Relaxed structures: InAs0.875Sb0.125/In0.25Al0.75As0.5Sb0.5 on GaSb(001)

Each layer is strained to the substrate's lattice, and an alloy is one quasirandom cell.

Bulk In0.25Al0.75As0.5Sb0.5, strained in its (001) plane (12 Al, 8 As, 4 In and 8 Sb atoms), relaxed in r2SCAN+rVV10:
32
Lattice="8.6394 0 0 0 8.6394 0 0 0 11.7835" pbc="T T T"
Al 4.317 4.358 0.539
Al 0.016 4.506 0.631
Al 4.405 8.588 0.638
In 8.549 8.481 0.762
Sb 6.451 4.449 2.104
Sb 2.199 4.376 2.173
As 6.33 8.498 2.166
Sb 2.278 8.611 2.254
In 6.457 2.066 3.595
Al 2.173 2.187 3.721
Al 6.337 6.58 3.696
Al 2.301 6.475 3.813
Sb 8.604 6.511 5.147
As 4.36 6.509 5.203
Sb 0.034 2.124 5.301
Sb 4.278 2.146 5.326
Al 4.429 4.48 6.624
Al 8.513 4.373 6.718
Al 4.322 8.484 6.725
Al 0.006 8.57 6.82
Sb 2.191 4.433 8.073
As 6.431 4.458 8.078
As 2.195 8.48 8.089
As 6.451 8.505 8.081
In 2.287 2.048 9.545
In 6.372 2.161 9.453
Al 6.455 6.482 9.549
Al 2.184 6.564 9.643
As 8.622 6.437 10.871
As 4.339 6.51 10.968
Sb 8.62 2.217 11.08
As 4.364 2.123 11.153

A superlattice of the two layers (18 Al, 31 As, 30 In and 17 Sb atoms), relaxed in r2SCAN:
96
Lattice="8.6394 0 0 0 8.6394 0 0 0 36.2119" pbc="T T T"
In 0.088 4.362 0.785
In 4.23 4.428 0.765
In 0.015 8.609 0.923
In 4.3 8.571 0.853
Sb 6.471 4.347 2.379
As 2.167 4.364 2.387
As 2.179 8.609 2.422
As 6.457 8.62 2.389
In 2.187 2.172 3.881
In 6.448 2.079 3.963
In 2.158 6.479 3.968
In 6.478 6.567 4.024
As 0.016 2.151 5.393
As 4.298 2.152 5.476
As 0.011 6.492 5.499
As 4.305 6.49 5.506
In 8.637 4.281 6.946
In 0.009 0.042 6.957
In 4.308 0.008 7.01
In 4.323 4.314 6.998
As 2.135 0.026 8.479
As 6.502 0.025 8.487
As 2.138 4.292 8.488
As 6.503 4.292 8.493
In 2.073 6.494 9.938
In 2.15 2.141 10.029
In 6.575 6.479 9.965
In 6.49 2.157 10.053
As 4.305 2.117 11.543
As 0.015 2.139 11.566
As 0.021 6.5 11.566
Sb 4.309 6.499 11.564
In 0.091 4.317 13.043
In 0.003 0.005 13.129
In 4.211 4.205 13.1
In 4.327 0.09 13.219
As 2.14 0.028 14.688
As 6.509 0.027 14.706
As 2.144 4.278 14.691
Sb 6.48 4.291 14.658
In 2.185 6.48 16.157
In 2.14 2.144 16.26
In 6.507 2.093 16.324
In 6.454 6.546 16.251
As 0.028 6.402 17.683
As 4.314 2.119 17.804
As 0.016 2.213 17.83
As 4.29 6.5 17.773
Al 4.309 4.316 19.032
Al 0.019 4.359 19.07
Al 4.359 8.619 19.121
In 8.613 8.571 19.206
Sb 6.463 4.41 20.548
Sb 2.184 4.334 20.636
As 6.352 8.519 20.565
Sb 2.282 8.633 20.761
In 6.454 2.047 22.051
Al 6.355 6.584 22.088
Al 2.177 2.193 22.218
Al 2.289 6.455 22.244
As 4.371 6.506 23.601
Sb 8.598 6.509 23.571
Sb 0.025 2.122 23.756
Sb 4.288 2.143 23.787
Al 4.436 4.491 25.042
Al 8.508 4.379 25.143
Al 4.325 8.471 25.142
Al 0.005 8.562 25.245
Sb 2.193 4.439 26.483
As 6.431 4.463 26.489
As 2.197 8.478 26.499
As 6.451 8.502 26.49
In 6.375 2.164 27.851
Al 6.454 6.482 27.944
In 2.286 2.049 27.95
Al 2.186 6.568 28.047
As 8.615 6.441 29.251
As 4.348 6.514 29.35
As 4.371 2.128 29.546
Sb 8.615 2.221 29.484
Al 4.318 4.37 30.7
Al 0.011 4.524 30.796
Al 4.426 8.587 30.797
In 8.52 8.474 30.931
Sb 2.198 4.405 32.317
Sb 6.446 4.477 32.264
As 6.32 8.495 32.371
Sb 2.28 8.598 32.353
In 6.462 2.103 33.75
Al 2.166 2.173 33.782
Al 6.311 6.566 33.908
Al 2.307 6.511 33.957
Sb 8.626 6.536 35.282
Sb 0.081 2.122 35.373
Sb 4.228 2.16 35.397
As 4.315 6.521 35.383
